Relaxed structures from a DFT study of Zn on Si's site in Si3N4 (P63/m)

They can include metastable forms and reference structures, such as a clean host or a free molecule. Learned potentials proposed many of the starting structures, and made any amorphous part.

A periodic cell (N96Si71Zn, charge -2), relaxed in HSE06:
168
Lattice="0 -13.173 0 11.4082 -6.5865 0 -3.8027 6.5865 11.6245" pbc="T T T"
N 8.617 -15.34 0.722
Si 5.392 -14.693 0.727
Si 10.027 -14.331 0.728
N 5.214 -12.967 0.731
N 1.361 -11.221 0.675
N 8.978 -11.2 0.719
Si -0.214 -10.504 0.719
Si 7.389 -10.5 0.73
N 0 -8.783 0.72
N 4.823 -8.761 0.729
N 7.608 -8.787 0.73
Si 1.592 -8.108 0.729
Si 9.197 -8.105 0.725
Si 6.228 -7.746 0.729
N 1.399 -6.383 0.722
N 9.012 -6.381 0.719
N 5.169 -4.627 0.743
Si 3.588 -3.914 0.73
N 1.02 -2.178 0.716
N 3.803 -2.2 0.712
Si 2.425 -1.15 0.728
N 10.317 -17.529 2.144
Si 7.814 -15.847 2.177
N 6.231 -15.147 2.172
N 2.404 -13.386 2.171
N 9.982 -13.372 2.172
Si 5.17 -12.014 2.194
Si 2.181 -11.647 2.167
Si 9.824 -11.648 2.167
N 3.796 -10.973 2.155
N 6.59 -10.996 2.184
Si 4.01 -9.26 2.19
N 10.039 -8.553 2.173
N 2.434 -8.531 2.174
N 6.224 -6.788 2.174
Si 1.381 -5.441 2.181
Si 8.971 -5.421 2.17
Si 6.008 -5.071 2.188
N 0.004 -4.398 2.154
N 2.785 -4.427 2.18
N 7.588 -4.388 2.185
Si 0.216 -2.682 2.171
N 1.291 -11.111 3.446
N 8.606 -15.332 3.631
Si 5.389 -14.693 3.628
Si 10.009 -14.309 3.634
N 5.242 -12.973 3.631
N 9.011 -11.177 3.614
Si -0.225 -10.477 3.599
Si 7.417 -10.497 3.631
N 7.621 -8.776 3.63
N -0.03 -8.747 3.633
N 4.822 -8.703 3.618
Si 1.582 -8.126 3.637
Si 9.211 -8.096 3.632
Si 6.239 -7.734 3.63
N 1.401 -6.385 3.632
N 9.024 -6.37 3.627
N 5.173 -4.644 3.642
Si 3.595 -3.921 3.633
N 1.025 -2.212 3.61
N 3.819 -2.225 3.589
Si 2.43 -1.167 3.646
Si 5.211 -11.993 5.084
Zn 2.18 -11.601 5.085
N 6.684 -11.042 5.082
N 3.983 -10.897 5.087
Si 4.042 -9.251 5.087
N 2.439 -8.537 5.085
N -1.445 -6.769 5.082
N 6.23 -6.791 5.089
Si 1.383 -5.439 5.087
Si 9.005 -5.413 5.084
Si 6.021 -5.074 5.09
Si -1.584 -5.047 5.079
N 0.009 -4.389 5.082
N 2.789 -4.421 5.089
N 7.606 -4.389 5.087
Si 0.235 -2.669 5.085
Si 7.808 -2.672 5.084
N -1.356 -1.957 5.085
N 6.219 -1.984 5.085
N 2.418 -0.352 5.084
N -1.03 2.211 5.084
N 8.606 -15.332 6.536
N 5.242 -12.973 6.538
N 9.011 -11.177 6.543
Si 7.417 -10.497 6.534
N 7.621 -8.776 6.542
N -0.029 -8.748 6.531
Si 1.582 -8.126 6.533
Si 9.212 -8.096 6.538
Si -1.398 -7.724 6.53
Si 6.239 -7.733 6.547
N 1.403 -6.385 6.54
N 9.023 -6.37 6.541
N 5.173 -4.643 6.54
Si 3.595 -3.921 6.545
Si 5.389 -1.52 6.54
Si 2.429 -1.167 6.523
Si -0.225 -10.477 6.568
N 4.822 -8.702 6.557
N 1.025 -2.213 6.559
N 3.819 -2.225 6.583
N 1.292 -11.111 6.725
Si 5.171 -12.012 7.975
N 3.797 -10.972 8.02
N 6.588 -10.992 7.979
Si 4.01 -9.259 7.984
N 2.434 -8.532 7.996
N -1.424 -6.787 7.991
N 6.221 -6.786 8.005
Si 1.381 -5.443 7.993
Si -1.584 -5.064 7.989
Si 6.006 -5.069 7.994
N 0.005 -4.399 8.007
N 2.787 -4.428 7.999
N 7.586 -4.387 7.99
Si 0.216 -2.683 7.999
Si 7.813 -2.673 7.99
N -1.368 -1.965 7.997
N 6.23 -1.975 7.997
N 2.404 -0.213 7.998
Si -2.438 1.166 7.998
Si 2.182 1.526 8.005
N -1.091 2.228 8.023
Si 7.391 -10.5 9.434
N 0.002 -8.787 9.441
N 4.82 -8.757 9.447
N 7.607 -8.783 9.446
Si 1.591 -8.11 9.442
Si -1.377 -7.747 9.438
Si 6.226 -7.744 9.448
N -2.43 -4.614 9.429
N 5.168 -4.623 9.447
Si 3.585 -3.911 9.448
Si -2.21 -1.519 9.446
Si 5.391 -1.517 9.441
Si 2.423 -1.15 9.44
N -2.401 0.205 9.447
N 5.215 0.208 9.438
Si -0.213 2.666 9.447
N -2.79 4.419 9.442
N 1.403 -6.385 9.452
N 1.022 -2.181 9.453
N 3.802 -2.199 9.461
N 1.362 1.95 9.496
Si 5.18 -12.016 10.889
N 3.798 -10.978 10.915
N 6.578 -10.992 10.882
Si 4.011 -9.262 10.896
N 2.427 -8.555 10.898
N -1.402 -6.798 10.886
N 6.197 -6.792 10.9
Si 1.373 -5.435 10.903
Si -1.597 -5.073 10.879
Si 6.011 -5.067 10.894
N -0.004 -4.392 10.889
N 2.779 -4.414 10.902
N 7.6 -4.389 10.888
Si 0.212 -2.677 10.904
Si 7.816 -2.672 10.893
N -1.371 -1.965 10.897
N 6.229 -1.968 10.896
N 2.402 -0.212 10.906
Si -2.426 1.157 10.899
Si 2.206 1.512 10.918
N -1.029 2.178 10.907
